Relaxed crystal structures

CaAgCoF6 (Pmmm), relaxed in r2SCAN+U:
{"group": "Pmmm", "cell": {"a": 4.154, "b": 5.406, "c": 6.264}, "sites": [["Ag", "1a", 0, 0, 0], ["Ca", "1d", 0.5, 0, 0.5], ["Co", "1f", 0.5, 0.5, 0], ["F", "1c", 0, 0, 0.5], ["F", "1e", 0, 0.5, 0], ["F", "4v", 0.5, 0.2523, 0.2082]]}

CaAgCoF6 (P212121), relaxed in r2SCAN+U:
{"group": "P2_12_12_1", "cell": {"a": 5.053, "b": 9.526, "c": 10.137}, "sites": [["Co", "4a", 0.0362, -0.0245, 0.1526], ["Ag", "4a", 0.0675, 0.3086, 0.055], ["Ca", "4a", 0.5221, 0.6647, 0.156], ["F", "4a", 0.2158, -0.0414, 0.3141], ["F", "4a", 0.2237, 0.8235, 0.0588], ["F", "4a", 0.3218, 0.1098, 0.1216], ["F", "4a", 0.865, 1, 0.9894], ["F", "4a", 0.8395, 0.1361, 0.2174], ["F", "4a", 0.7622, 0.8522, 0.2135]]}

CaAgCoF6 (Pca21), relaxed in r2SCAN+U:
{"group": "Pca2_1", "cell": {"a": 5.497, "b": 15.778, "c": 5.352}, "sites": [["Co", "4a", 0.568, -0.0752, 0.28], ["Ca", "4a", 0.4897, -0.2381, 0.7115], ["Ag", "4a", 0.5029, -0.4118, 0.2173], ["F", "4a", 0.3468, 0.0044, 0.0925], ["F", "4a", 0.3259, -0.1598, 0.3905], ["F", "4a", 0.6972, -0.153, 1.0017], ["F", "4a", 0.3075, -0.321, 0.0127], ["F", "4a", 0.6941, -0.3174, 0.4106], ["F", "4a", 0.1533, -0.5017, 0.4747]]}

CaAgCoF6 (Pc), relaxed in r2SCAN+U:
{"group": "Pc", "cell": {"a": 15.731, "b": 5.516, "c": 5.366, "beta": 90.04}, "sites": [["Co", "2a", -0.0752, 0.3214, 0.28], ["Co", "2a", 0.0736, 0.8302, 0.2728], ["F", "2a", 0.0036, 0.0989, 0.0902], ["F", "2a", -0.0047, 0.599, 0.0966], ["F", "2a", -0.1596, 0.0779, 0.3881], ["F", "2a", -0.1532, 0.4463, -0.0001], ["Ca", "2a", -0.2383, 0.2392, 0.7093], ["F", "2a", -0.321, 0.0554, 0.013], ["F", "2a", -0.3176, 0.4466, 0.4056], ["Ag", "2a", -0.4122, 0.2531, 0.2141], ["F", "2a", 0.4941, 0.0555, 0.0233], ["F", "2a", 0.4958, 0.4457, 0.4148], ["Ca", "2a", 0.4135, 0.2478, 0.7179], ["F", "2a", 0.3351, 0.4435, 0.0212], ["F", "2a", 0.33, 0.0592, 0.4196], ["Ag", "2a", 0.2395, 0.2578, 0.2131], ["F", "2a", 0.1579, 0.3861, 0.928], ["F", "2a", 0.144, 0.1003, 0.4478]]}

CaAgCoF6 (Pca21), relaxed in r2SCAN+U:
{"group": "Pca2_1", "cell": {"a": 5.538, "b": 31.229, "c": 5.391}, "sites": [["Co", "4a", 0.5992, -0.0371, 0.2999], ["Co", "4a", 0.0774, -0.112, 0.28], ["Ca", "4a", 0.9881, -0.1936, 0.8531], ["Ca", "4a", -0.0003, -0.3684, 0.845], ["Ag", "4a", 0.003, -0.2809, 0.3482], ["Ag", "4a", 0.0001, -0.4557, 0.3454], ["F", "4a", 0.3735, 0.0042, 0.132], ["F", "4a", 0.3607, -0.0777, 0.4557], ["F", "4a", 0.865, -0.0716, 0.474], ["F", "4a", 0.8297, -0.154, 0.1748], ["F", "4a", 0.1955, -0.1514, 0.5611], ["F", "4a", 0.8057, -0.235, 0.549], ["F", "4a", 0.1964, -0.2336, 0.1565], ["F", "4a", 0.8061, -0.3279, 0.5393], ["F", "4a", 0.1955, -0.3274, 0.1487], ["F", "4a", 0.8077, -0.4091, 0.1472], ["F", "4a", 0.1924, -0.409, 0.5428], ["F", "4a", 0.653, -0.5001, 0.5958]]}

CaAgCoF6 (P-1), relaxed in r2SCAN+U:
{"group": "P-1", "cell": {"a": 5.333, "b": 5.443, "c": 8.785, "alpha": 82.8, "beta": 108.4, "gamma": 90.01}, "sites": [["Co", "1a", 0, 0, 0], ["Co", "1e", 0.5, 0.5, 0], ["Ca", "2i", 0.6745, 0.0603, 0.3496], ["Ag", "2i", 0.1771, 0.5327, 0.3279], ["F", "2i", 0.1546, 0.3046, -0.0757], ["F", "2i", 0.2374, -0.1853, -0.0893], ["F", "2i", 0.257, -0.0252, 0.1957], ["F", "2i", 0.4948, 0.4606, 0.2161], ["F", "2i", 0.4601, 0.2372, 0.4955], ["F", "2i", -0.0057, 0.2316, 0.5369]]}

CoF2 (Pbca), relaxed in r2SCAN+U:
{"group": "Pbca", "cell": {"a": 9.246, "b": 5.775, "c": 5.472}, "sites": [["Co", "8c", 0.1319, 0.1182, 0.877], ["F", "8c", 0.0144, 0.1354, 0.1972], ["F", "8c", 0.2351, 0.1112, 0.5449]]}

CaAgCoF6 (C2), relaxed in r2SCAN+U:
{"group": "C2", "cell": {"a": 16.117, "b": 9.312, "c": 5.185, "beta": 90.47}, "sites": [["Ag", "2a", 0, 0, 0], ["Ag", "4c", 0.1428, 0.5723, 0.0079], ["Ca", "2b", 0, 0.3509, 0.5], ["Ca", "4c", 0.1882, 0.898, 0.4982], ["Co", "2b", 0, 0.722, 0.5], ["Co", "4c", 0.1652, 0.2132, 0.9996], ["F", "4c", 0.0408, 0.5604, 0.7015], ["F", "4c", 0.0635, 0.8507, 0.7107], ["F", "4c", 0.0695, 0.203, 0.779], ["F", "4c", 0.0994, 0.744, 0.2887], ["F", "4c", 0.1073, 0.3484, 0.2207], ["F", "4c", 0.13, 0.0603, 0.2191], ["F", "4c", 0.2059, 0.364, 0.7812], ["F", "4c", 0.2212, 0.0736, 0.7793], ["F", "4c", 0.2398, 0.7313, 0.7789]]}

CaAgCoF6 (C2/c), relaxed in r2SCAN+U:
{"group": "C2/c", "cell": {"a": 5.648, "b": 9.595, "c": 9.359, "beta": 90.23}, "sites": [["Ag", "4e", 0, 0.3337, 0.25], ["Ca", "4a", 0, 0, 0], ["Co", "4e", 0, 0.6644, 0.25], ["F", "8f", 0.1212, 0.1864, 0.6329], ["F", "8f", 0.1604, 0.4631, 0.6282], ["F", "8f", 0.2171, 0.153, 0.1306]]}

CaAgCoF6 (Cc), relaxed in r2SCAN+U:
{"group": "Cc", "cell": {"a": 15.876, "b": 5.493, "c": 5.334, "beta": 86.01}, "sites": [["Co", "4a", 0, 0.3101, 0.28], ["Ca", "4a", -0.1629, 0.2402, 0.7491], ["Ag", "4a", 0.1636, 0.2418, 0.7901], ["F", "4a", -0.0856, 0.0747, 0.4108], ["F", "4a", -0.0772, 0.4503, 0.0196], ["F", "4a", 0.0768, 0.0972, 0.068], ["F", "4a", 0.0714, 0.4144, 0.5737], ["F", "4a", 0.2583, 0.0536, 0.9655], ["F", "4a", 0.2536, 0.4414, 0.5674]]}

CaAgCoF6 (P212121), relaxed in r2SCAN+U:
{"group": "P2_12_12_1", "cell": {"a": 5.363, "b": 8.821, "c": 10.849}, "sites": [["Co", "4a", 0.0087, 0.0145, 0.1212], ["Ca", "4a", -0.035, 0.3978, 0.0909], ["Ag", "4a", 0.4947, 0.7202, 0.1521], ["F", "4a", 0.2369, 0.0276, 0.2613], ["F", "4a", 0.254, 0.9017, 0.0348], ["F", "4a", 0.1785, 0.1868, 0.0411], ["F", "4a", 0.794, 0.9743, 0.9797], ["F", "4a", 0.7959, 0.1707, 0.1809], ["F", "4a", 0.832, 0.8739, 0.2196]]}

CaAgCoF6 (P21/c), relaxed in r2SCAN+U:
{"group": "P2_1/c", "cell": {"a": 10.129, "b": 5.35, "c": 10.156, "beta": 117.46}, "sites": [["Ag", "4e", 0.0178, 0.2031, 0.1093], ["Ca", "4e", 0.3704, 0.2042, 0.5542], ["Co", "4e", 0.258, 0.6976, 0.234], ["F", "4e", 0.0774, 0.7018, 0.7203], ["F", "4e", 0.1676, 0.5039, 0.0482], ["F", "4e", 0.2464, 0.5094, 0.6179], ["F", "4e", 0.2548, 0.1072, 0.8341], ["F", "4e", 0.3857, 0.6463, 0.9237], ["F", "4e", 0.4427, 0.5876, 0.2447]]}
